Relaxed structures from a DFT study of these cases:
- an O vacancy with 2 N in place of 2 O beside it near the interface of amorphous HfO2 on amorphous In2O3
- an O vacancy near the interface of amorphous HfO2 on amorphous In2O3

They can include metastable forms and reference structures, such as a clean host or a free molecule. Learned potentials proposed many of the starting structures, and made any amorphous part.

A periodic cell (Hf40In52N2O155, charge +3, net moment 1 μB), relaxed in r2SCAN:
249
Lattice="11 0 0 0 11 0 0 0 26.2338" pbc="T T T"
O 10.873 9.457 0.052
Hf 7.698 8.143 0.229
O 5.828 9.47 0.247
O 9.501 7.177 0.334
Hf 5.566 5.457 0.353
O 1.062 0.747 0.535
O 10.958 4.528 0.451
In 9.758 0.183 0.577
In 1.819 5.624 0.575
O 3.879 6.428 0.593
O 7.692 0.847 0.668
O 2.676 3.627 0.975
In 0.727 2.779 1.268
O 2.762 9.527 1.262
In 5.718 0.33 1.369
In 4.428 8.266 1.487
O 3.753 1.228 1.565
O 6.467 7.212 1.678
O 8.632 9.391 1.675
O 9.868 1.924 1.824
In 7.916 2.894 2.035
In 10.629 8.385 1.965
O 5.558 4.592 2.129
O 1.457 7.232 2.157
In 2.124 0.15 2.483
O 6.094 2.001 2.591
In 4.156 3.047 2.675
O 1.064 5.098 2.866
O 8.211 4.762 3.008
O 0.214 10.2 3.121
O 1.373 2.037 3.209
O 5.597 10.114 3.176
In 7.472 9.161 3.352
In 6.45 5.946 3.482
O 4.267 7.472 3.467
In 10.098 5.38 3.576
O 9.93 7.476 3.73
In 10.279 1.419 3.853
In 2.426 6.479 3.94
O 8.255 2.031 4.054
O 3.472 4.498 4.172
In 6.349 0.961 4.518
O 7.121 7.581 4.543
O 2.712 10.571 4.466
O 4.355 2.012 4.601
O 10.442 3.47 4.555
In 1.544 3.655 4.654
In 4.258 9.065 4.881
O 7.904 10.462 4.897
In 0.846 9.684 5.146
O 6.412 5.006 5.419
O 2.24 8.088 5.379
In 8.32 3.593 5.5
O 1.293 5.596 5.639
O 10.684 0.516 5.662
O 9.278 5.485 5.705
In 8.934 7.51 5.662
In 4.795 3.713 5.803
In 3.215 0.916 6.066
O 5.141 10.705 6.104
O 6.694 2.391 6.161
O 1.811 2.602 6.423
O 10.347 8.893 6.466
In 8.971 10.58 6.637
O 4.62 7.896 6.65
In 10.775 4.973 7.119
In 6.006 6.301 7.149
In 2.631 6.755 7.109
O 7.572 7.858 7.207
O 9.641 3.099 7.349
O 4.169 5.173 7.255
O 4.212 2.32 7.436
O 1.893 10.886 7.402
In 0.334 1.564 7.517
In 6.006 1.296 7.757
In 5.777 9.274 7.851
O 7.417 10.723 8.082
O 1.587 5.078 8.221
O 10.122 0.056 8.353
O 10.14 6.561 8.37
In 2.957 3.601 8.507
In 0.221 9.106 8.533
O 7.267 5.105 8.57
O 1.756 7.704 8.766
O 4.739 10.874 8.904
In 8.23 7.09 9.085
O 5.89 7.588 9.111
O 1.538 2.136 9.324
In 8.674 3.388 9.291
In 2.679 0.292 9.395
O 6.617 2.341 9.48
O 9.469 8.81 9.757
O 10.464 4.26 9.854
In 0.675 6.032 9.857
In 8.713 10.756 10.031
In 5.995 4.417 10.143
O 3.993 4.085 10.234
O 1.2 10.097 10.17
O 9.338 1.715 10.602
In 5.654 0.781 10.696
O 6.753 9.984 10.89
In 0.415 2.901 11.102
O 3.668 0.836 11.204
O 7.81 4.136 11.204
O 7.782 7.148 11.152
In 5.736 7.935 11.178
O 0.357 7.28 11.544
N 3.592 7.568 11.501
In 1.893 8.75 11.524
O 1.574 4.871 11.564
O 5.682 5.778 11.768
In 9.47 8.098 11.864
In 3.601 5.366 12.002
O 9.055 10.089 12.293
O 6.658 1.299 12.431
In 8.383 2.525 12.39
O 1.204 1.845 12.783
In 3.269 2.011 12.825
O 10.245 3.644 12.838
In 7.603 5.601 12.765
In 0.16 5.563 13.127
In 7.061 10.369 13.107
O 4.371 3.674 13.168
O 5.792 8.702 13.241
O 1.183 9.694 13.205
O 9.341 6.584 13.327
In 10.409 10.633 13.79
O 9.366 1.453 13.952
O 7.262 3.613 14.098
O 4.004 6.079 14.211
O 1.404 4.25 14.411
O 3.809 0.899 14.459
Hf 0.25 2.616 14.548
O 6.608 6.167 14.619
Hf 5.382 4.298 14.817
O 0.802 6.719 14.836
In 2.339 10.304 14.802
Hf 5.074 7.812 14.906
O 9.399 9.191 15.003
O 7.083 0.197 15.079
O 0.663 0.559 15.267
Hf 8.007 2.112 15.51
Hf 2.436 5.668 15.533
N 4.222 9.676 15.493
O 9.655 3.403 15.566
O 3.595 3.958 15.95
Hf 10.607 7.906 16.03
Hf 5.009 0.646 16.101
O 5.926 2.565 16.087
O 6.6 8.345 16.118
O 1.394 8.872 16.057
O 9.415 6.015 16.167
O 3.566 7.336 16.427
Hf 7.492 6.623 16.515
O 9.194 0.815 16.582
O 0.887 2.569 16.639
Hf 8.252 10.018 16.648
O 5.848 5.27 16.74
Hf 9.505 4.372 17.285
Hf 0.231 0.69 17.446
O 3.613 1.142 17.417
O 1.771 5.194 17.391
O 8.775 8.058 17.38
O 10.348 9.807 17.365
O 6.306 10.699 17.407
O 8.009 3.034 17.46
Hf 2.582 3.237 17.59
Hf 2.445 8.41 17.713
Hf 6.298 3.899 18.047
O 0.526 7.463 18.032
O 1.7 10.296 18.202
O 7.809 5.468 18.296
O 4.445 3.309 18.584
O 10.683 4.416 18.84
O 8.289 10.149 18.898
O 10.135 1.525 19.024
O 1.594 1.762 18.952
Hf 10.068 8.676 19.093
O 3.893 9.273 19.122
Hf 6.254 9.824 19.18
O 2.907 6.856 19.306
O 6.074 7.836 19.287
Hf 3.061 0.329 19.363
Hf 1.133 5.865 19.385
O 2.223 4.069 19.626
O 5.093 0.32 19.818
O 9.056 7.223 19.984
Hf 0.291 2.925 20.136
O 6.145 4.478 20.092
Hf 7.192 6.401 20.22
Hf 8.898 0.601 20.382
O 10.446 10.101 20.462
O 7.24 1.86 20.64
Hf 4.119 3.672 20.55
O 0.452 7.662 20.602
Hf 4.071 7.776 20.57
O 3.547 1.813 20.958
O 6.987 10.223 21.117
O 2.111 10.673 21.092
O 0.314 5.01 21.184
O 9.627 2.486 21.303
O 8.488 5.157 21.346
O 5.467 6.687 21.457
Hf 5.685 0.87 21.666
Hf 7.481 3.54 21.855
Hf 9.905 6.606 21.893
Hf 0.846 9.313 21.9
O 1.125 2.555 21.982
O 3.227 4.79 21.969
O 7.799 7.587 22.058
O 2.797 8.102 22.051
O 5.4 2.895 22.205
O 9.086 0.215 22.36
Hf 2.491 1.06 22.731
O 9.994 8.585 22.737
O 4.266 10.9 22.71
Hf 8.003 9.565 22.906
Hf 1.324 4.46 23.009
O 0.677 0.328 23.201
Hf 10.213 1.762 23.201
O 6.459 4.82 23.205
O 0.678 6.492 23.209
Hf 6.457 6.818 23.412
O 8.228 2.808 23.524
O 6.753 0.336 23.571
Hf 4.438 4.394 23.634
O 6.12 8.845 23.642
O 2.998 2.797 23.806
O 1.187 8.982 23.939
O 10.796 3.605 24.009
O 9.259 6.27 23.956
O 4.537 6.437 23.955
Hf 2.606 7.284 24.03
O 2.49 5.206 24.523
Hf 4.981 10.278 24.54
O 2.973 0.368 24.808
Hf 10.46 7.861 24.755
O 8.549 9.028 24.839
O 9.392 1.125 24.98
O 3.549 8.856 24.992
Hf 7.419 1.752 25.086
In 9.405 4.66 25.3
O 6.861 6.568 25.437
O 4.96 3.879 25.524
O 5.412 1.119 25.557
O 1.289 7.329 25.686
Hf 1.839 9.939 25.716
In 3.521 2.189 25.841
O 7.81 3.59 26.186

A periodic cell (Hf40In52N2O155, charge +3, net moment 1 μB), relaxed in r2SCAN:
249
Lattice="11 0 0 0 11 0 0 0 26.2338" pbc="T T T"
O 10.838 9.472 0.09
O 5.805 9.484 0.263
O 10.94 4.509 0.423
Hf 5.421 5.486 0.389
O 9.521 7.204 0.415
Hf 7.73 8.157 0.369
O 1.038 0.762 0.54
In 9.766 0.224 0.552
O 7.71 0.786 0.597
O 3.778 6.518 0.627
In 1.738 5.664 0.716
O 2.687 3.665 0.967
In 0.732 2.784 1.255
O 2.719 9.544 1.307
In 5.737 0.348 1.354
O 3.754 1.244 1.554
In 4.417 8.333 1.575
O 9.859 1.939 1.822
O 6.413 7.324 1.792
O 8.611 9.416 1.767
In 7.927 2.934 2.026
In 10.618 8.46 2.034
O 5.503 4.629 2.148
O 1.464 7.359 2.236
In 2.127 0.181 2.515
O 6.106 2.022 2.556
In 4.139 3.05 2.694
O 8.203 4.828 2.926
O 1.059 5.163 2.851
O 1.383 2.073 3.193
O 5.547 10.135 3.172
O 0.203 10.271 3.173
In 7.398 9.162 3.415
In 6.454 5.957 3.506
O 4.235 7.497 3.531
In 10.078 5.394 3.575
O 9.945 7.486 3.768
In 10.261 1.422 3.85
In 2.403 6.513 3.998
O 8.243 2.087 4.053
O 3.454 4.509 4.189
In 6.347 1.001 4.52
O 10.437 3.484 4.526
O 2.704 10.607 4.492
O 4.369 2.032 4.606
O 7.132 7.568 4.6
In 1.53 3.672 4.662
In 4.223 9.091 4.932
O 7.89 10.512 4.896
In 0.85 9.742 5.208
O 6.417 5.007 5.431
O 2.221 8.124 5.441
In 8.33 3.587 5.558
O 10.657 0.561 5.684
O 9.281 5.48 5.708
O 1.284 5.608 5.652
In 8.968 7.512 5.693
In 4.783 3.741 5.821
In 3.219 0.944 6.094
O 5.13 10.727 6.114
O 6.689 2.402 6.178
O 1.804 2.605 6.416
O 10.346 8.928 6.49
In 8.958 10.598 6.649
O 4.622 7.915 6.676
In 10.778 4.977 7.138
In 2.641 6.776 7.149
In 6.028 6.328 7.157
O 7.604 7.887 7.216
O 4.183 5.2 7.281
O 4.21 2.349 7.45
O 9.64 3.115 7.371
O 1.885 10.893 7.414
In 0.333 1.585 7.539
In 6.007 1.325 7.784
In 5.79 9.306 7.855
O 7.414 10.751 8.077
O 1.599 5.087 8.23
O 10.117 0.08 8.368
O 10.133 6.552 8.376
In 2.977 3.626 8.558
O 7.279 5.12 8.593
In 0.235 9.156 8.552
O 1.73 7.72 8.78
O 4.744 10.895 8.921
In 8.238 7.114 9.104
O 5.929 7.607 9.082
O 1.548 2.147 9.327
In 8.674 3.408 9.344
In 2.697 0.313 9.431
O 6.635 2.371 9.497
O 9.496 8.815 9.775
O 10.473 4.255 9.879
In 0.671 6.04 9.865
In 8.739 10.768 10.056
In 6.003 4.454 10.175
O 1.207 10.132 10.198
O 4.009 4.073 10.285
O 9.355 1.726 10.634
In 5.684 0.815 10.721
O 6.803 10.033 10.857
In 0.448 2.879 11.119
In 5.726 7.985 11.128
O 3.703 0.946 11.204
O 7.766 7.176 11.169
N 3.587 7.59 11.242
O 7.789 4.152 11.277
O 1.572 4.859 11.539
In 1.905 8.734 11.515
O 0.355 7.266 11.577
O 5.662 5.85 11.747
In 9.466 8.079 11.885
In 3.58 5.457 11.995
O 9.081 10.076 12.313
In 8.418 2.53 12.443
O 6.689 1.307 12.467
O 1.302 1.86 12.813
O 10.279 3.59 12.85
In 7.507 5.632 12.837
In 3.363 2.109 12.858
In 0.14 5.515 13.077
O 5.708 8.799 13.131
In 7.09 10.363 13.109
O 1.23 9.644 13.223
O 4.414 3.812 13.254
O 9.318 6.526 13.316
In 10.424 10.543 13.844
O 3.512 6.539 13.896
O 9.447 1.425 13.993
O 7.378 3.554 14.172
O 3.928 0.873 14.406
O 1.396 4.251 14.378
Hf 0.293 2.56 14.568
O 6.258 6.048 14.616
In 2.444 10.343 14.718
Hf 4.985 7.821 14.753
O 0.674 6.59 14.939
Hf 5.516 4.09 14.95
O 9.375 9.137 15.003
O 7.121 0.157 15.099
O 0.713 0.437 15.255
Hf 2.473 5.637 15.472
Hf 8.118 2.069 15.588
O 9.769 3.383 15.679
O 6.673 8.363 15.796
N 4.071 9.517 15.757
O 3.635 3.949 15.901
O 1.377 8.399 15.999
Hf 5.101 0.452 16.067
O 6.029 2.403 16.136
O 9.065 6.025 16.112
Hf 10.4 7.748 16.111
O 3.875 6.928 16.401
O 9.274 0.714 16.588
O 1.087 2.416 16.568
Hf 8.23 9.963 16.639
O 5.957 5.021 16.828
Hf 7.221 6.728 16.771
Hf 9.433 4.479 17.329
Hf 3.022 8.516 17.273
O 10.464 9.664 17.346
Hf 0.316 0.586 17.414
O 3.766 1.129 17.376
O 1.832 5.15 17.355
O 8.698 8.081 17.393
O 8.106 2.954 17.52
O 6.321 10.497 17.452
Hf 2.656 3.217 17.555
O 1.89 10.249 17.883
O 10.985 7.034 18.036
Hf 6.41 3.768 18.21
O 7.851 5.327 18.469
O 6.476 7.573 18.548
O 4.498 3.211 18.616
O 10.745 4.286 18.767
O 4.153 9.288 18.811
O 1.668 1.655 18.944
O 8.326 10.114 18.898
O 10.214 1.429 19.012
Hf 10.037 8.616 19.093
Hf 3.188 0.268 19.176
O 2.727 7.137 19.153
Hf 6.285 9.551 19.239
Hf 1.116 5.889 19.264
O 2.249 4.026 19.586
O 5.163 0.175 19.851
Hf 0.34 2.869 20.068
O 8.855 7.377 20.064
O 5.998 4.582 20.178
Hf 7.04 6.506 20.223
Hf 8.921 0.553 20.337
O 10.507 10.102 20.444
Hf 4.073 3.609 20.538
O 7.232 1.909 20.561
O 0.34 7.631 20.599
Hf 3.543 8.241 20.562
O 5.442 7.808 20.794
O 2.409 10.036 20.765
O 3.545 1.687 20.942
O 0.318 5.043 21.137
O 7.095 10.214 21.109
O 8.475 5.159 21.231
O 9.667 2.459 21.258
Hf 5.734 0.831 21.633
Hf 7.451 3.579 21.789
Hf 9.82 6.592 21.85
O 3.248 4.812 21.929
Hf 0.779 9.304 21.932
O 1.177 2.596 21.968
O 7.71 7.527 22.135
O 5.398 2.857 22.224
O 2.533 7.893 22.238
O 9.112 0.203 22.348
O 9.935 8.561 22.746
O 4.274 10.901 22.721
Hf 2.6 1.153 22.759
O 0.784 0.278 22.856
Hf 1.279 4.528 22.942
O 6.346 5.042 22.886
Hf 7.983 9.556 22.896
Hf 10.259 1.748 23.101
O 0.445 6.424 23.346
O 8.198 2.876 23.483
O 6.774 0.3 23.552
Hf 4.429 4.484 23.587
Hf 6.668 6.831 23.71
O 6.113 8.82 23.693
O 3.036 2.814 23.819
O 10.805 3.576 23.958
O 9.005 6.239 23.985
O 1.085 9.001 24.033
O 4.642 6.492 24.06
Hf 2.61 7.292 24.168
O 2.522 5.233 24.429
Hf 4.994 10.26 24.553
O 2.917 0.408 24.811
Hf 10.41 7.809 24.785
O 9.442 1.114 24.897
O 8.466 8.904 24.857
Hf 7.452 1.726 25.037
O 3.521 8.906 25.035
In 9.403 4.58 25.238
O 5.424 1.129 25.529
O 4.986 3.924 25.477
O 6.915 6.474 25.677
O 1.239 7.291 25.741
In 3.565 2.225 25.84
Hf 1.808 9.973 25.755
O 7.857 3.493 26.161

A periodic cell (Hf40In52N2O155, charge +3, net moment 1 μB), relaxed in r2SCAN:
249
Lattice="11 0 0 0 11 0 0 0 26.2338" pbc="T T T"
O 10.855 9.463 0.025
Hf 7.69 8.112 0.23
Hf 5.497 5.482 0.311
O 5.807 9.469 0.268
O 9.495 7.162 0.352
O 1.053 0.779 0.535
O 10.907 4.538 0.495
In 9.752 0.173 0.626
In 1.782 5.613 0.591
O 3.809 6.439 0.601
O 7.691 0.846 0.728
O 2.667 3.631 0.987
In 0.716 2.778 1.234
O 2.673 9.567 1.19
In 5.719 0.345 1.388
In 4.328 8.3 1.414
O 3.769 1.246 1.584
O 6.417 7.22 1.65
O 8.614 9.371 1.676
O 9.864 1.941 1.844
In 10.636 8.404 1.919
In 7.91 2.888 2.027
O 5.553 4.611 2.091
O 1.489 7.325 2.13
In 2.106 0.172 2.441
O 6.095 2.026 2.629
In 4.17 3.071 2.678
O 1.088 5.157 2.851
O 8.212 4.757 3.026
O 0.172 10.251 3.078
O 1.369 2.069 3.197
O 5.585 10.194 3.236
In 7.439 9.217 3.346
In 6.45 5.972 3.431
O 4.249 7.559 3.429
In 10.106 5.416 3.526
O 10.03 7.519 3.743
In 10.296 1.486 3.867
In 2.439 6.534 3.905
O 8.265 2.061 4.092
O 3.502 4.551 4.161
O 7.164 7.592 4.493
O 2.668 10.631 4.469
In 6.345 1.008 4.559
O 4.348 2.057 4.631
O 10.467 3.538 4.59
In 1.578 3.695 4.606
In 4.233 9.137 4.852
O 7.885 10.481 4.923
In 0.799 9.684 5.052
O 6.395 5.068 5.397
O 2.235 8.141 5.357
In 8.294 3.671 5.461
O 1.347 5.642 5.612
In 8.96 7.582 5.633
O 10.711 0.564 5.666
O 9.257 5.55 5.654
In 4.786 3.77 5.812
In 3.199 0.954 6.088
O 5.1 10.752 6.138
O 6.689 2.468 6.194
O 1.824 2.654 6.398
O 10.365 8.967 6.47
O 4.62 7.969 6.631
In 8.994 10.652 6.632
In 10.797 5.027 6.996
In 6.026 6.404 7.086
In 2.651 6.811 7.071
O 7.572 7.946 7.166
O 4.201 5.249 7.282
O 9.667 3.203 7.395
In 0.342 1.667 7.504
O 4.201 2.386 7.46
O 1.896 10.966 7.512
In 5.76 9.41 7.823
In 6.024 1.446 7.853
O 7.429 10.847 8.052
O 1.573 5.107 8.184
O 10.122 6.549 8.291
O 10.142 0.18 8.363
In 2.97 3.681 8.528
In 0.356 9.303 8.502
O 7.289 5.236 8.58
O 1.776 7.768 8.725
O 4.772 0.02 8.989
In 8.275 7.219 9.034
O 5.907 7.758 9.114
In 8.688 3.572 9.314
O 1.516 2.238 9.354
In 2.718 0.431 9.476
O 6.655 2.498 9.565
O 9.541 8.906 9.649
In 0.665 6.124 9.756
In 8.704 10.902 9.969
O 10.413 4.442 10.054
In 6.009 4.603 10.134
O 4.05 4.092 10.24
O 1.312 10.132 10.243
O 9.321 1.911 10.627
In 5.652 0.933 10.835
O 6.805 10.158 10.854
In 0.323 2.899 11.088
O 7.888 7.293 11.137
In 5.786 8.202 11.137
O 3.648 0.979 11.315
O 7.737 4.384 11.357
O 1.682 4.952 11.512
O 0.452 7.322 11.483
In 2.002 8.785 11.595
O 5.539 6.051 11.659
In 9.614 8.297 11.746
O 9.208 10.318 12.034
In 3.665 5.183 12.087
N 3.881 8.248 12.339
O 6.768 1.333 12.509
In 8.323 2.731 12.465
O 1.001 1.728 12.756
In 7.583 5.966 12.777
O 10.245 3.772 12.892
In 3.083 2.071 12.978
In 0.24 5.594 12.984
O 4.505 3.539 13.151
O 6.283 8.676 13.179
O 0.965 9.536 13.24
In 7.346 10.438 13.181
O 9.49 6.922 13.419
In 10.477 10.935 13.543
O 9.315 1.621 14.008
O 3.957 5.957 14.139
O 1.599 4.072 14.246
O 7.272 3.595 14.259
Hf 4.942 7.871 14.474
O 3.64 0.95 14.584
Hf 0.202 2.711 14.606
O 6.494 6.142 14.561
O 9.075 9.466 14.605
O 0.76 6.46 14.813
In 2.222 10.279 14.777
Hf 5.391 4.242 14.863
O 6.997 0.341 15.139
O 0.598 0.607 15.21
Hf 10.366 7.925 15.293
N 4.155 9.675 15.354
Hf 8.012 2.184 15.63
Hf 2.455 5.55 15.561
O 9.711 3.609 15.695
O 6.497 8.431 15.765
O 1.13 8.793 15.796
O 3.603 3.852 15.959
Hf 4.975 0.603 16.133
O 5.933 2.555 16.236
O 9.159 6.438 16.27
O 3.399 7.306 16.278
Hf 8.078 10.011 16.506
O 9.197 0.757 16.592
O 0.923 2.529 16.628
Hf 7.165 6.783 16.593
O 5.751 5.268 16.751
O 9.927 9.127 16.949
Hf 0.166 0.798 17.39
Hf 9.399 4.65 17.357
O 1.818 5.09 17.425
O 6.209 10.601 17.437
O 8.065 3.136 17.529
Hf 2.143 8.374 17.473
O 3.655 1.017 17.558
Hf 2.599 3.131 17.662
O 7.778 8.275 17.89
O 1.46 10.315 17.909
Hf 6.271 3.896 18.069
O 0.559 7.369 18.166
O 7.676 5.522 18.331
O 4.439 3.289 18.588
O 10.648 4.378 18.813
O 8.458 10.344 18.791
O 1.543 1.64 18.93
Hf 9.865 8.56 18.914
O 10.119 1.492 19.052
Hf 6.545 9.617 19.139
O 3.185 8.993 19.159
Hf 2.935 0.091 19.362
Hf 1.2 5.765 19.45
O 5.812 7.78 19.425
O 3.115 6.285 19.586
O 2.157 3.852 19.667
O 4.954 10.664 19.925
O 9.049 7.112 19.971
O 6.109 4.418 20.125
Hf 0.261 2.853 20.156
Hf 7.119 6.348 20.287
O 10.445 9.853 20.32
Hf 8.944 0.541 20.43
O 7.197 1.741 20.598
Hf 4.096 3.581 20.561
Hf 4.011 7.652 20.556
O 0.496 7.383 20.688
O 3.656 1.625 20.817
O 7.19 10.166 21.06
O 0.285 4.843 21.218
O 1.923 10.672 21.199
O 9.594 2.413 21.349
O 8.426 5.064 21.332
Hf 5.632 0.704 21.561
O 5.445 6.611 21.569
Hf 0.832 9.05 21.786
Hf 7.448 3.42 21.856
Hf 9.895 6.461 21.89
O 1.098 2.398 22.008
O 3.204 4.664 22.005
O 7.789 7.516 22.039
O 2.77 8.009 22.102
O 5.374 2.775 22.183
O 9.299 0.067 22.393
O 9.997 8.455 22.688
O 4.248 10.838 22.732
Hf 2.482 0.988 22.813
Hf 8.039 9.496 22.899
Hf 1.329 4.371 23.049
O 6.454 4.723 23.221
O 0.644 6.378 23.245
Hf 10.24 1.7 23.289
Hf 6.476 6.745 23.428
O 6.771 0.267 23.506
O 8.242 2.745 23.535
Hf 4.444 4.332 23.635
O 6.152 8.775 23.668
O 0.816 0.483 23.797
O 2.992 2.753 23.82
O 1.139 8.939 23.876
O 9.206 6.211 23.952
O 10.798 3.55 24.067
O 4.567 6.36 24.076
Hf 2.609 7.237 24.061
O 2.491 5.154 24.544
Hf 5.016 10.248 24.548
Hf 10.45 7.801 24.736
O 8.566 8.964 24.825
O 3.131 0.363 24.879
O 9.351 1.053 25.018
O 3.508 8.85 24.974
Hf 7.421 1.715 25.092
In 9.383 4.625 25.303
O 4.957 3.838 25.542
O 6.891 6.508 25.462
O 5.469 1.093 25.561
Hf 1.765 10.036 25.559
O 1.244 7.277 25.666
In 3.547 2.192 25.865
O 7.822 3.531 26.181

A periodic cell (Hf40In52N2O155, charge +4), relaxed in r2SCAN:
249
Lattice="11 0 0 0 11 0 0 0 26.2338" pbc="T T T"
O 10.898 9.511 0.097
Hf 5.534 5.521 0.344
Hf 7.713 8.201 0.285
O 5.825 9.514 0.263
O 9.497 7.236 0.384
O 1.067 0.837 0.534
O 10.937 4.563 0.456
O 3.843 6.502 0.495
In 9.789 0.243 0.589
O 7.707 0.883 0.661
In 1.732 5.725 0.8
O 2.704 3.714 0.954
O 2.842 9.694 1.203
In 5.697 0.376 1.361
In 0.759 2.875 1.358
O 3.747 1.313 1.538
In 4.36 8.299 1.475
O 6.448 7.236 1.671
O 8.637 9.429 1.716
O 9.9 1.97 1.845
In 7.931 2.872 2.01
In 10.695 8.4 1.988
O 5.518 4.644 2.103
O 1.508 7.366 2.203
In 2.143 0.19 2.49
O 6.083 2.049 2.586
In 4.15 3.089 2.673
O 1.027 4.847 2.894
O 8.176 4.686 3.139
O 0.2 10.251 3.146
O 5.59 10.17 3.196
O 1.373 1.999 3.268
In 7.451 9.188 3.364
In 6.397 5.979 3.464
O 4.256 7.467 3.452
In 10.113 5.346 3.559
O 9.944 7.447 3.737
In 10.287 1.388 3.87
In 2.333 6.491 3.896
O 8.254 1.937 4.014
O 3.468 4.523 4.194
In 6.331 0.959 4.494
O 7.098 7.589 4.539
O 2.706 10.55 4.475
O 4.328 2.006 4.589
O 10.405 3.429 4.682
In 1.538 3.635 4.658
In 4.234 9.046 4.861
O 7.861 10.424 4.963
In 0.835 9.652 5.124
In 8.271 3.609 5.35
O 6.346 5.036 5.39
O 2.225 8.072 5.414
O 1.278 5.592 5.645
In 8.93 7.513 5.631
O 10.691 0.488 5.702
O 9.215 5.485 5.699
In 4.764 3.722 5.789
In 3.207 0.901 6.059
O 6.684 2.432 6.11
O 5.128 10.704 6.11
O 1.807 2.607 6.47
O 10.358 8.867 6.487
O 4.6 7.907 6.649
In 8.986 10.559 6.65
In 10.728 4.919 7.032
In 5.995 6.351 7.042
In 2.596 6.716 7.111
O 7.564 7.885 7.183
O 4.163 5.176 7.334
O 4.223 2.315 7.391
O 9.652 3.064 7.43
In 0.306 1.538 7.527
O 1.916 10.89 7.454
In 6.035 1.338 7.722
In 5.781 9.352 7.766
O 7.442 10.769 8.082
O 1.497 5.008 8.232
O 10.089 6.517 8.327
In 2.871 3.524 8.41
O 10.151 10.985 8.406
O 7.215 5.182 8.534
In 0.236 9.069 8.533
O 1.739 7.629 8.835
O 4.776 10.952 8.92
In 8.199 7.104 9.054
O 5.901 7.768 9.107
In 8.592 3.399 9.277
In 2.706 0.295 9.422
O 1.473 2.09 9.356
O 6.642 2.413 9.426
In 0.543 5.985 9.819
O 9.463 8.742 9.81
In 5.868 4.538 9.99
In 8.728 10.742 10.027
O 10.25 4.31 10.055
O 4.024 3.624 10.174
O 1.262 10.025 10.192
O 9.283 1.723 10.636
In 5.657 0.905 10.689
O 6.81 10.103 10.895
In 0.317 2.803 11.079
In 5.821 8.093 11.114
O 7.664 7.069 11.184
O 3.691 0.669 11.286
O 7.475 4.183 11.32
O 5.001 6.088 11.261
O 1.467 4.753 11.433
O 0.349 7.205 11.6
In 1.855 8.693 11.558
In 3.454 4.856 11.797
In 9.408 8.018 11.883
O 9.09 10.026 12.326
In 8.343 2.583 12.41
O 6.617 1.363 12.476
O 1.178 1.736 12.764
O 10.223 3.564 12.844
In 3.248 1.815 12.916
In 7.421 5.606 12.858
In 0.061 5.466 13.091
O 5.7 8.834 13.099
In 7.107 10.442 13.105
O 4.309 3.594 13.219
N 3.168 7.739 13.164
O 9.223 6.498 13.308
O 1.254 9.613 13.294
O 2.75 6.601 13.386
In 10.455 10.576 13.815
O 9.393 1.417 13.958
O 5.725 5.986 14.11
O 7.339 3.624 14.173
O 1.475 4.125 14.25
O 3.891 0.719 14.503
Hf 0.284 2.525 14.555
Hf 5.061 7.927 14.836
Hf 5.421 4.085 14.913
O 0.552 6.459 14.907
In 2.41 10.178 14.919
O 7.153 0.166 15.112
O 9.47 9.182 15.061
O 0.739 0.448 15.273
Hf 8.102 2.106 15.545
O 9.764 3.423 15.596
Hf 2.269 5.513 15.557
O 6.748 8.193 15.772
O 3.621 3.944 15.913
O 3.705 6.89 16.047
N 4.163 9.494 16
O 6.015 2.431 16.129
Hf 10.56 7.794 16.116
O 1.487 8.524 16.057
Hf 5.09 0.485 16.16
O 9.141 6.088 16.232
O 9.333 0.827 16.582
O 1.057 2.453 16.566
O 6.126 5.15 16.649
Hf 8.387 10.072 16.672
Hf 7.397 6.83 17.057
Hf 9.498 4.446 17.289
O 1.694 5.069 17.334
O 3.752 1.183 17.444
Hf 2.961 8.459 17.387
O 10.519 9.789 17.404
O 6.406 10.504 17.423
Hf 0.37 0.642 17.473
O 8.106 2.989 17.475
O 8.822 8.186 17.466
Hf 2.68 3.128 17.611
O 0.2 7.191 18.031
Hf 6.436 3.87 18.123
O 1.982 10.192 18.064
O 4.538 3.384 18.547
O 7.915 5.343 18.499
O 10.714 4.355 18.808
O 6.529 7.663 18.777
O 1.69 1.668 18.939
O 8.38 10.208 18.92
O 10.236 1.495 19.016
O 2.898 6.892 19.058
Hf 10.164 8.677 19.147
O 4.151 9.166 19.233
Hf 6.362 9.705 19.241
Hf 1.119 5.885 19.301
Hf 3.19 0.251 19.369
O 2.268 4.022 19.552
O 5.225 0.301 19.759
Hf 0.359 2.912 20.099
O 6.139 4.539 20.146
O 9.054 7.329 20.07
Hf 7.232 6.438 20.346
Hf 8.973 0.62 20.379
Hf 4.167 3.685 20.513
O 10.541 10.152 20.485
O 7.301 1.907 20.604
O 0.529 7.702 20.582
Hf 3.769 7.752 20.63
O 3.658 1.793 20.908
O 0.382 5.043 21.129
O 7.071 10.219 21.127
O 2.222 10.626 21.06
O 5.486 7.138 21.23
O 9.704 2.498 21.297
O 8.59 5.162 21.317
Hf 5.75 0.896 21.635
Hf 7.53 3.577 21.834
O 3.33 4.95 21.822
O 1.222 2.584 21.927
Hf 9.965 6.621 21.918
Hf 0.853 9.383 21.973
O 7.821 7.58 22.129
O 5.458 2.912 22.209
O 2.673 8.157 22.183
O 9.134 0.249 22.371
Hf 2.571 1.106 22.685
O 10.01 8.608 22.744
O 4.327 10.945 22.696
O 6.434 5.018 22.942
Hf 8.049 9.613 22.931
Hf 1.381 4.497 22.952
O 0.739 0.348 23.125
Hf 10.268 1.789 23.195
O 0.703 6.502 23.196
O 8.263 2.927 23.544
Hf 6.458 6.942 23.499
O 6.802 0.411 23.55
Hf 4.466 4.486 23.557
O 3.069 2.87 23.702
O 6.149 8.948 23.655
O 4.539 6.551 23.863
O 10.875 3.627 23.963
O 9.297 6.285 23.981
O 1.138 9.022 24.036
Hf 2.575 7.31 24.135
O 2.578 5.226 24.41
Hf 4.986 10.343 24.55
O 2.979 0.488 24.764
Hf 10.449 7.884 24.808
O 8.555 9.051 24.864
O 9.423 1.165 24.961
O 3.534 8.953 24.993
Hf 7.444 1.795 25.077
In 9.447 4.633 25.258
O 5.036 3.964 25.429
O 6.869 6.61 25.449
O 5.429 1.183 25.548
O 1.227 7.253 25.707
Hf 1.838 10.084 25.716
In 3.549 2.305 25.802
O 7.844 3.606 26.189
